Relaxed structures: amorphous Ge15As9Se50Te26

A learned potential made each cell by melting and quenching, and DFT then relaxed it at 0 K.

A cell of the glass, with its volume free (As8Ge15Se49Te26), relaxed in r2SCAN+rVV10:
98
Lattice="14.6994 0 0 0 14.6994 0 0 0 14.6994" pbc="T T T"
Se 11.699 5.132 0.241
Se 11.235 2.159 0.529
Te 10.985 8.942 0.714
Te 6.984 13.149 0.845
Se 11.187 14.563 1.187
Se 2.52 4.171 1.343
Se 13.359 8.403 1.431
Ge 1.349 14.527 1.588
Se 1.957 8.031 1.692
Se 14.566 12.673 1.679
Te 10.848 11.392 1.932
Se 8.52 4.71 2.114
Se 5.62 6.286 2.233
Se 5.353 9.956 2.168
Ge 3.259 6.171 2.417
Ge 10.161 3.025 2.503
Se 14.654 1.474 2.614
Te 7.699 9.126 2.632
Ge 13.118 14.33 2.612
Se 3.449 14.275 2.665
As 6.963 3.164 3.136
Se 13.689 4.959 3.263
As 8.607 11.483 3.35
Ge 12.986 7.267 3.506
Se 8.702 1.509 3.62
Ge 1.722 8.362 4.038
Te 11.86 3.607 4.389
Se 10.826 7.713 4.379
Ge 4.704 10.266 4.438
Se 2.637 2.952 4.725
Se 2.373 10.539 4.653
Se 12.126 13.735 4.691
Ge 3.16 0.602 4.757
Se 3.052 6.501 4.762
Te 13.049 11.342 4.828
Se 5.665 12.334 5.079
Se 6.576 4.405 5.236
Se 14.361 8.269 5.213
Se 5.447 0.805 5.38
Ge 4.766 3.035 5.841
Te 9.451 10.935 5.802
Se 5.671 8.891 6.132
Se 1.698 14.125 6.271
Ge 6.958 10.892 6.481
Se 11.537 7.69 6.645
Se 11.327 1.545 7.287
Te 0.207 5.29 7.279
Te 14.091 11.359 7.395
Te 11.809 4.98 7.866
Se 0.198 2.869 8.144
Se 4.191 3.084 8.118
Te 8.21 6.681 8.093
As 3.267 13.925 8.08
Se 7.191 0.833 8.194
Se 3.207 11.465 8.227
Se 9.274 4.307 8.285
Se 10.752 14.23 8.343
Te 11.925 9.917 8.409
Se 7.182 11.626 8.716
As 12.643 2.639 9.023
As 6.421 2.989 9.051
Se 6.065 6.513 9.137
Te 14.34 6.607 9.626
Ge 8.975 0.393 9.687
Ge 5.041 11.421 9.738
Te 13.831 14.308 9.834
Te 1.891 0.127 10.116
Te 10.22 7.614 10.094
Te 1.947 7.93 10.401
Te 0.879 10.461 10.609
Se 5.575 2.004 11.071
Se 5.072 9.529 11.193
Se 8.666 13.333 11.242
Se 9.677 2.047 11.273
Te 11.574 11.372 11.266
Se 4.873 13.162 11.355
Te 9.32 9.667 11.616
As 4.931 4.153 11.901
Se 2.624 3.486 12.221
Te 13.815 2.936 12.273
Te 13.249 0.187 12.459
Te 11.076 5.891 12.517
Te 13.631 10.049 12.573
Te 8.558 4.863 12.689
Ge 4.991 11.299 12.818
As 9.513 0.222 12.905
Se 1.686 12.744 13.3
Se 3.767 6.999 13.509
Se 0.081 5.984 13.65
Se 7.651 7.111 13.745
Ge 2.279 5.156 13.862
Se 7.098 11.179 13.917
Te 7.133 0.704 14.016
Se 2.203 0.19 14.082
Se 5.804 3.77 14.133
Se 3.168 11.287 14.373
Ge 5.706 6.09 14.582
As 13.833 4.008 14.698

A cell of the glass, with its volume free (As10Ge15Se51Te26), relaxed in r2SCAN+rVV10:
102
Lattice="14.7992 0 0 0 14.7992 0 0 0 14.7992" pbc="T T T"
Se 5.507 5.924 0.362
Se 11.063 6.89 0.474
Te 0.905 0.409 0.639
As 9.613 1.181 0.553
Se 9.114 8.152 0.898
Se 7.341 13.808 1.121
Se 7.829 2.701 1.257
Se 3.824 12.784 1.35
Ge 3.856 10.497 1.575
Te 11.246 12.79 1.582
Se 4.198 1.322 1.714
Se 14.212 5.683 1.834
Te 14.146 9.158 1.887
Se 6.021 9.469 1.889
Ge 6.524 0.988 2.194
Te 13.712 3.255 2.439
As 3.579 4.563 2.713
Se 2.981 6.881 2.803
As 1.6 12.456 2.953
Te 13.012 14.367 3.04
Te 10.981 3.228 3.107
Te 7.361 5.968 3.081
As 7.319 12.719 3.269
Te 12.244 7.885 3.447
Se 2.393 10.166 3.403
Se 9.641 12.138 3.53
As 0.944 6.241 3.908
Se 1.816 4.036 4.344
Te 5.72 4.043 4.304
Se 6.895 0.106 4.358
Te 14.034 12.269 4.513
Te 2.958 13.888 4.689
Se 8.798 6.82 4.968
Se 11.447 9.546 5.223
Se 7.501 10.577 5.721
Te 11.25 2.955 5.875
Se 5.094 7.473 5.862
Se 0.396 9.355 6.044
Te 13.392 1.133 6.069
Ge 7.314 8.239 6.181
Se 13.005 6.198 6.579
Ge 13.015 8.574 6.714
Te 0.985 13.509 6.651
Se 3.749 10.761 6.76
Te 1.688 7.322 6.928
Se 7.454 2.07 7.009
Te 3.526 2.21 6.974
Te 6.903 4.473 7.552
Se 6.089 13.645 7.576
As 3.961 8.576 7.703
Se 10.406 11.372 7.708
As 8.105 10.753 8.041
Se 14.417 2.169 8.175
As 5.594 1.117 8.263
Se 8.137 8.333 8.408
Se 13.115 13.377 8.688
Te 3.789 4.277 8.78
Ge 2.895 11.595 8.842
Se 2.495 13.906 8.848
As 13.578 6.511 8.961
Se 12.585 8.76 9.027
Se 10.944 1.784 9.284
Se 0.944 10.336 9.338
Ge 10.963 12.821 9.515
Ge 13.085 0.787 9.594
Se 11.725 5.146 9.695
Se 9.523 14.723 9.661
Se 8.127 4.019 9.776
Ge 5.968 12.909 9.867
Se 1.328 4.246 10.02
Se 4.616 11.045 10.429
Se 8.05 12.102 10.82
Se 5.397 0.072 11.054
Te 7.314 6.038 11.172
Se 3.962 6.618 11.56
Ge 1.703 5.824 11.741
Te 1.687 9.696 11.737
Se 11.455 12.013 11.708
As 13.768 12.729 11.713
Se 13.648 0.374 11.895
Se 10.245 8.469 11.907
Se 0.158 7.672 11.957
Te 12.603 4.993 12.07
Te 5.654 2.991 12.645
Se 6.533 8.841 12.766
Se 9.303 0.536 12.996
Ge 10.579 6.355 12.998
Ge 8.106 13.258 12.953
Se 8.602 5.028 13.092
Se 2.223 0.866 13.272
Ge 4.197 5.033 13.344
Te 5.429 13.611 13.36
Ge 8.746 9.251 13.588
Se 1.929 4.775 13.918
Ge 4.372 1.265 14.136
Te 12.784 9.719 14.334
Se 8.946 11.494 14.398
Te 13.936 12.335 14.394
Se 10.747 3.147 14.584
Se 3.137 9.067 14.562
Te 13.279 1.974 14.765
Ge 5.344 8.265 14.768

A cell of the glass, with its volume free (As8Ge15Se49Te26), relaxed in r2SCAN+rVV10:
98
Lattice="14.6987 0 0 0 14.6987 0 0 0 14.6987" pbc="T T T"
Se 0.5 14.061 -0.001
Se 11.31 7.18 0.185
Ge 1.048 1.616 0.473
Se 8.689 14.261 0.463
Te 2.426 10.662 0.691
Ge 2.107 7.157 0.796
Ge 7.645 12.147 0.764
Te 2.928 13.71 1.02
Se 14.018 3.111 1.083
Se 3.013 4.986 1.145
Se 12.209 12.37 1.229
Ge 12.281 1.496 1.334
Te 7.548 8.652 1.466
Se 9.28 10.555 1.467
Se 10.287 2.723 1.921
Se 5.743 12.348 2.209
Se 2.46 1.257 2.324
Se 5.604 2.479 2.434
Te 7.289 4.38 2.433
As 12.317 6.518 2.39
Te 12.419 9.119 2.58
As 3.667 9.691 2.801
Te 12.124 14.195 3.01
Se 1.95 7.929 3.052
Te 5.506 6.345 3.256
Se 10.414 6.09 3.778
Te 0.334 11.931 3.766
Ge 11.007 3.783 3.927
Se 13.314 3.336 4.368
Te 6.561 13.335 4.47
As 13.853 9.768 4.702
Te 2.785 11.229 4.732
As 5.335 2.324 4.817
Se 8.589 11.012 4.89
Se 4.454 0.086 4.967
Se 3.166 3.546 4.963
Te 6.932 7.272 5.496
Se 6.682 9.836 5.576
Se 12.126 11.143 5.735
Te 1.486 1.838 5.861
Se 10.094 2.74 5.885
Te 10.425 9.275 6.132
Ge 12.421 2.46 6.376
Se 13.014 0.148 6.457
As 3.935 6.163 6.749
Se 3.987 8.59 6.957
Se 7.447 0.214 7.21
Se 10.561 5.871 7.449
Se 1.626 6.159 7.539
Te 12.369 7.594 7.478
Se 1.293 13.03 7.517
As 1.676 8.566 7.63
Te 7.207 4.163 7.939
Se 13.283 3.634 8.251
Se 4.974 11.983 8.306
Te 0.926 2.527 8.442
Se 10.513 12.653 8.373
Ge 12.038 14.485 8.595
Te 8.249 9.746 8.943
Ge 5.99 14.064 8.867
Ge 9.019 14.4 8.941
Te 4.853 5.092 8.986
Ge 3.064 13.212 9.051
Te 8.662 6.465 9.202
Se 13.543 10.578 9.223
Se 4.057 0.667 9.284
Se 10.53 1.48 9.34
Ge 0.137 12.546 9.553
Se 2.361 9.084 9.923
Se 13.558 14.34 10.382
Te 5.892 9.506 10.548
Te 10.114 8.674 10.57
Se 7.505 13.884 10.691
Se 13.745 7.287 10.838
Ge 0.181 9.361 10.795
Te 8.116 3.42 11.016
Se 1.977 12.606 11.07
Te 11.364 4.756 11.308
Se 5.746 2.674 11.651
Te 13.861 3.685 11.905
Se 2.609 5.935 11.934
Se 6.55 7.761 12.242
Te 10.72 12.007 12.212
Ge 0.272 5.999 12.429
Se 0.023 10.639 12.823
Se 2.052 2.312 13.087
Se 8.757 2.667 13.445
Te 12.283 10.091 13.374
Se 6.602 11.279 13.503
Se 5.553 3.969 13.631
Ge 3.22 4.323 13.575
As 7.97 9.235 13.615
Se 12.028 0.743 13.802
As 10.669 4.07 13.763
Se 3.491 8.612 14.22
Ge 10.779 13.476 14.343
Se 9.373 5.956 14.548
Se 14.606 6.967 14.608

A cell of the glass, with its volume free (As10Ge15Se51Te26), relaxed in r2SCAN+rVV10:
102
Lattice="14.8053 0 0 0 14.8053 0 0 0 14.8053" pbc="T T T"
Ge 11.054 12.96 0.006
Ge 10.472 4.329 0.1
Se 8.448 3.095 0.311
As 13.887 0.151 0.389
Se 11.017 8.533 0.407
Se 1.363 14.131 0.381
Te 2.419 8.231 0.58
Te 6.38 9.813 0.708
Se 9.093 11.815 0.73
Ge 4.825 11.853 1.014
Se 5.985 13.943 1.093
As 9.137 7.246 1.231
Se 12.878 13.018 1.49
Te 2.44 5.693 1.651
Se 5.414 2.544 1.941
Se 10.705 5.634 2.064
Ge 2.122 0.26 2.424
Se 11.806 1.916 2.439
Se 1.294 2.474 2.547
Ge 4.627 0.383 2.647
Se 13.921 9.239 2.739
Se 6.414 5.806 2.802
Se 3.258 11.67 2.763
Se 8.815 14.53 3.015
Se 8.942 8.348 3.393
Te 13.909 4.884 3.458
Se 6.891 11.33 3.882
As 5.795 3.772 3.995
Te 0.178 7.339 4.107
Se 4.39 8.816 4.346
Se 1.174 13.9 4.261
Te 10.6 1.096 4.379
Se 8.039 3.067 4.554
As 7.318 7.064 4.625
Se 11.035 11.566 4.577
Ge 7.308 13.57 4.599
Ge 12.884 10.044 4.731
As 4.642 11.212 4.733
Te 2.502 2.753 4.814
Se 5.231 14.71 4.916
As 0.613 1.044 5.596
Te 12.135 4.597 5.559
Te 11.97 13.716 5.734
Se 0.017 10.992 5.751
Se 11.968 8.176 5.883
Te 8.643 5.087 6.017
Se 4.605 5.602 6.635
Ge 4.151 7.966 6.564
Se 8.327 13.445 6.77
Se 1.83 8.277 6.993
Te 10.126 9.667 6.998
Se 1.629 0.35 7.679
Se 12.672 1.092 7.683
Te 13.54 3.526 7.657
Te 14.159 12.459 7.73
Te 6.981 11.583 7.807
Te 1.036 6.005 7.859
Te 3.083 11.348 7.895
Te 2.886 2.583 8.046
Se 5.85 8.603 8.08
Se 9.093 7.635 8.221
Se 8.764 1.594 8.355
Se 4.91 12.965 8.543
As 5.9 6.168 8.607
Te 7.992 3.872 9.235
Ge 10.904 1.157 9.32
Te 11.003 6.343 9.396
As 12.86 8.234 9.397
Se 4.721 1.713 9.529
Se 14.635 6.633 9.99
Te 14.393 11.126 10.169
Te 2.275 10.246 10.289
Se 11.002 13.804 10.331
Se 4.26 5.909 10.355
Se 2.533 13.764 11.012
Se 11.52 2.5 11.182
Te 1.279 3.015 11.251
Ge 3.2 1.241 11.357
Se 6.92 3.232 11.499
As 6.111 6.919 11.599
Se 12.295 8.202 11.758
Se 4.803 8.905 11.899
Se 6.448 12.525 12.15
Ge 11.732 0.335 12.176
Se 8.513 9.382 12.233
Ge 4.251 13.348 12.609
Se 13.902 14.394 12.805
Te 1.339 7.446 12.941
Se 11.615 11.54 12.943
Se 9.882 5.677 13.005
Ge 6.437 10.273 12.953
Te 14.141 9.463 13.102
Se 4.505 0.823 13.322
Ge 7.867 4.481 13.28
As 0.878 3.252 13.848
Te 13.98 5.258 13.762
Se 6.128 6.077 13.856
Se 10.302 0.27 14.049
Te 3.16 4.499 14.04
Ge 9.919 10.215 13.972
Se 3.293 11.681 13.995
Se 12.439 3.14 14.429

A cell of the glass, with its volume free (As8Ge15Se49Te26), relaxed in r2SCAN+rVV10:
98
Lattice="14.7061 0 0 0 14.7061 0 0 0 14.7061" pbc="T T T"
Te 0.031 5.078 0.05
As 2.684 5.626 0.298
As 5.525 12.39 0.368
Te 4.058 14.58 0.391
Te 8.93 4.518 0.489
Te 13.802 0.985 0.63
Te 0.616 8.751 0.917
Se 7.813 9.816 1.026
Se 5.948 6.382 1.155
Ge 11.583 2.056 1.369
Se 3.388 3.582 1.404
Se 9.762 0.54 1.452
As 5.727 8.761 1.692
Se 6.672 14.172 1.689
Te 2.57 10.403 1.837
Te 13.756 13.505 2.319
Te 11.196 8.977 2.439
Te 14.428 4.641 2.774
As 9.058 3.695 3.032
Te 2.094 14.407 2.978
Ge 2.243 4.407 3.315
Se 11.376 6.616 3.336
Se 9.57 12.204 3.295
Se 11.398 3.299 3.395
Ge 5.215 6.229 3.444
Se 2.909 6.647 3.692
Ge 9.576 14.532 3.716
As 9.05 6.079 3.782
Te 1.136 11.384 4.03
Ge 6.001 13.936 3.956
Se 6.029 8.353 4.096
Se 5.993 4.146 4.242
Se 4.094 0.49 4.505
Te 14.535 8.993 4.524
Se 14.584 14.674 4.463
Se 5.989 11.653 4.694
Se 7.669 0.653 4.878
Ge 8.327 11.507 5.181
Se 11.215 0.474 5.303
Se 2.389 3.267 5.399
Se 8.971 9.277 5.721
Se 12.23 11.47 6.03
Se 9.71 5.653 6.107
Ge 4.568 3.917 6.175
Se 2.997 9.287 6.503
Se 0.731 6.289 6.561
Ge 10.92 13.332 6.79
Se 13.442 2.706 6.895
As 0.702 8.673 6.983
Se 1.592 0.442 7.132
Ge 10.833 9.881 7.127
Se 8.285 4.139 7.185
Se 8.643 12.727 7.196
Se 4.645 6.03 7.271
Se 12.036 7.843 7.367
Te 5.733 2.02 7.611
Te 0.317 13.031 7.79
Se 4.855 11.4 8.32
Se 12.556 4.254 8.419
Ge 6.726 5.553 8.37
Ge 0.314 1.963 8.528
Ge 14.647 5.381 8.601
Se 7.584 7.738 8.736
As 3.892 9.242 8.748
Se 11.816 14.095 8.833
Se 1.674 3.821 9.132
Te 3.888 0.438 9.154
Se 10.15 10.578 9.316
Ge 12.136 7.761 9.754
Se 6.665 11.513 9.802
Te 9.598 0.026 10.048
Te 1.66 9.921 10.068
Te 1.451 12.685 10.325
Se 6.453 4.308 10.406
Se 14.267 6.885 10.418
Se 14.091 0.986 10.484
Se 12.108 10.001 10.498
Se 10.638 6.236 10.836
Ge 8.504 7.315 10.873
Se 5.235 0.231 11.372
Ge 5.703 12.635 11.651
Te 2.705 7.476 11.866
Se 6.896 5.989 12.04
Se 8.521 9.306 12.167
Te 5.091 8.923 12.324
Te 14.507 2.794 12.359
Te 10.617 0.043 12.553
Te 2.363 1.964 12.715
Se 3.993 11.287 12.748
Se 3.403 5.099 12.791
Te 14.521 9.846 13.209
Se 7.245 12.915 13.437
Te 10.637 12.171 13.567
Se 1.872 14.291 13.633
Te 13.421 12.297 13.709
Se 11.161 3.611 14.322
As 8.681 8.113 14.312
Se 11.058 8.612 14.652

A cell of the glass, with its volume free (As10Ge15Se51Te26), relaxed in r2SCAN+rVV10:
102
Lattice="14.8292 0 0 0 14.8292 0 0 0 14.8292" pbc="T T T"
Se 6.451 2.884 0.05
Se 8.902 8.719 0.142
Se 3.854 8.141 0.281
Se 0.754 5.634 0.404
Ge 4.211 13.046 0.739
Ge 1.314 0.576 0.84
Se 2.839 2.416 0.914
Se 12.557 10.441 0.869
Te 10.346 0.993 1.102
Ge 2.098 7.25 1.59
Se 6.086 14.236 1.613
Se 4.677 10.927 1.671
Se 6.786 6.192 1.844
Se 14.056 0.969 1.956
As 7.49 3.874 2.014
Se 2.235 13.551 1.969
Ge 1.643 4.124 2.058
Se 11.711 6.91 2.07
Te 0.587 9.052 2.713
As 11.917 11.902 2.706
Se 3.121 5.682 3.099
Ge 6.053 12.31 3.067
Se 7.969 11.013 3.257
Se 5.605 3.323 3.399
As 10.135 5.858 3.533
Se 8.219 0.571 3.759
Se 0.291 3.326 3.81
Te 13.709 7.247 3.788
Se 11.593 3.954 3.857
Se 11.156 10.072 4.029
Te 14.081 12.721 4.028
As 4.152 0.206 4.575
Ge 6.928 2.164 4.974
Se 10.161 0.388 5.127
Se 6.535 7.238 5.08
Se 4.899 12.808 5.102
Te 9.576 11.522 5.362
As 1.173 4.82 5.525
Se 1.941 0.026 5.586
Ge 10.472 2.729 5.563
Se 10.447 7.131 5.627
Te 3.482 9.669 5.864
Se 3.31 3.748 6.021
Se 8.355 3.721 6.028
Te 14.35 10.975 6.103
Se 5.351 1.239 6.492
Te 4.471 7.245 6.624
Ge 8.295 7.422 6.647
Ge 2.018 1.98 6.958
Se 14.09 7.084 7.058
Se 0.089 3.372 7.181
Se 12.455 14.243 7.383
Te 12.059 11.641 7.528
Te 11.799 2.799 7.801
Se 8.366 9.421 7.932
Te 2.934 11.336 8.106
Te 7.337 14.038 8.101
Se 7.961 5.974 8.517
Te 12.035 7.71 8.491
Te 1.406 7.13 8.652
Se 2.659 1.065 9.022
Se 5.129 3.918 9.016
Se 9.858 1.751 9.061
Se 9.282 12.706 9.149
Ge 10.904 14.459 9.18
Te 0.896 9.888 9.524
As 7.479 8.01 9.733
Te 5.206 11.096 9.867
As 3.062 3.199 10.109
Se 6.118 0.102 10.168
Te 4 7.267 10.437
Te 1.023 12.846 10.397
Se 13.076 8.779 10.536
Ge 6.124 2.479 10.621
Te 14.068 4.851 10.662
Se 13.503 1.329 10.797
Se 9.333 7.634 11.248
Se 12.093 14.331 11.247
Se 8.025 3.729 11.293
As 12.214 3.2 11.669
Te 3.899 9.72 11.799
Se 4.233 2.306 12.056
Te 13.476 6.911 12.346
Te 2.605 5.919 12.376
Se 11.021 10.788 12.496
Se 7.144 10.943 12.471
Ge 9.065 9.497 12.697
Ge 1.904 12.836 12.807
Te 8.216 13.322 12.764
Se 6.274 6.566 12.901
Se 4.24 13.177 13.201
Se 0.839 0.118 13.38
Se 9.717 1.257 13.459
Ge 8.381 3.23 13.565
Te 13.137 3.345 14.144
Se 1.185 11.029 14.168
As 4.441 5.907 14.303
Se 9.702 5.006 14.413
Te 10.195 12.31 14.41
Te 13.723 12.298 14.412
Ge 7.918 6.613 14.631
As 12.73 0.842 14.775
